Relaxed surfaces of GeHg2Se4 (I-42m)

Miller indices refer to the conventional cell with roughly a = 6.0 Å, c = 10.8 Å. A slab's termination, or an adsorbate's site, needn't be the most stable one. Unless it was free, the lattice is the bulk crystal's, which may come from another functional.

A (101) slab (3 Ge, 6 Hg and 12 Se atoms), relaxed in r2SCAN+rVV10:
21
Lattice="6.0241 0 0 -3.0121 6.1555 0 0 0 28.3111" pbc="T T F"
Se 4.069 2.584 6.859
Se 1.623 5.009 8.041
Hg -0.196 1.389 8.204
Ge 3.004 3.27 8.81
Se 1.638 1.614 9.901
Hg 0.114 5.532 10.118
Se -1.502 3.499 10.636
Se 4.571 0.063 12.292
Hg 3.072 4.097 12.794
Se 1.624 1.962 13.456
Ge 3.114 0.26 14.156
Se -1.388 4.714 14.855
Hg 0.06 2.579 15.517
Se 4.571 0.457 16.019
Se 1.51 3.176 17.675
Hg 3.126 1.144 18.193
Se -1.374 5.061 18.41
Ge -0.008 3.405 19.501
Hg 2.816 5.287 20.107
Se 4.635 1.667 20.27
Se 1.056 4.091 21.452

A (001) slab (3 Ge, 6 Hg and 12 Se atoms), relaxed in r2SCAN+rVV10:
21
Lattice="6.0241 0 0 0 6.0241 0 0 0 30.2448" pbc="T T F"
Hg 0 3.012 8.172
Se 4.15 1.443 8.35
Se 1.874 4.581 8.35
Ge 3.012 3.012 9.697
Se 1.507 1.558 10.835
Se 4.517 4.466 10.835
Hg 3.012 0 12.389
Hg 0 3.012 12.475
Se 4.525 1.476 14.028
Se 1.5 4.549 14.028
Ge 0 0 15.122
Se 1.5 1.476 16.216
Se 4.525 4.549 16.216
Hg 0 3.012 17.77
Hg 3.012 0 17.855
Se 4.517 1.558 19.409
Se 1.507 4.466 19.409
Ge 3.012 3.012 20.548
Se 1.874 1.443 21.895
Se 4.15 4.581 21.895
Hg 0 3.012 22.072

A (100) slab (4 Ge, 8 Hg and 16 Se atoms), relaxed in r2SCAN+rVV10:
28
Lattice="6.0241 0 0 0 10.7365 0 0 0 26.1548" pbc="T T F"
Se 4.926 1.497 7.045
Se 1.099 9.239 7.045
Ge 0 0 8.432
Hg 3.251 2.034 8.852
Hg 2.773 8.703 8.852
Se 4.412 4.259 9.993
Se 1.612 6.477 9.993
Se 1.384 0.979 10.159
Se 4.64 9.758 10.159
Hg 5.98 2.832 11.531
Ge 3.012 5.368 11.544
Hg 0.045 7.905 11.531
Se 4.577 1.123 13.105
Se 1.565 4.245 13.05
Se 4.459 6.491 13.05
Se 1.447 9.614 13.105
Ge 0 0 14.611
Hg 2.967 2.536 14.624
Hg 3.057 8.2 14.624
Se 4.396 4.389 15.995
Se 1.628 6.347 15.995
Se 1.4 1.109 16.162
Se 4.624 9.627 16.162
Hg 0.239 3.334 17.303
Hg 5.785 7.402 17.303
Ge 3.012 5.368 17.723
Se 1.914 3.871 19.11
Se 4.111 6.866 19.11

A (110) slab (4 Ge, 8 Hg and 16 Se atoms), relaxed in r2SCAN+rVV10:
28
Lattice="6.853 0 0 -1.5574 6.6737 0 0 0 31.1789" pbc="T T F"
Se -0.714 6.047 7.038
Hg -0.071 3.915 8.018
Se 2.811 6.309 8.725
Ge 5.073 6.619 9.087
Se 0.731 2.14 9.496
Hg 1.766 6.292 11.08
Se -0.876 5.878 11.186
Se 3.513 2.459 11.466
Hg 6.002 3.21 11.516
Se 2.991 5.635 13.332
Ge 2.663 3.289 13.49
Se 0.502 2.303 13.572
Hg 3.454 0.037 15.505
Se 3.506 2.675 15.62
Se -0.699 6.012 15.559
Hg -0.751 3.373 15.674
Se 3.15 5.639 17.607
Ge -1.542 6.626 17.688
Se 0.343 2.298 17.847
Se -0.692 5.796 19.713
Hg 1.797 6.547 19.663
Se 3.329 2.542 19.993
Hg 5.971 2.955 20.099
Se 3.379 5.477 21.683
Ge 2.425 3.282 22.092
Se 0.163 2.972 22.453
Hg 4.135 0.578 23.161
Se 3.491 2.71 24.141
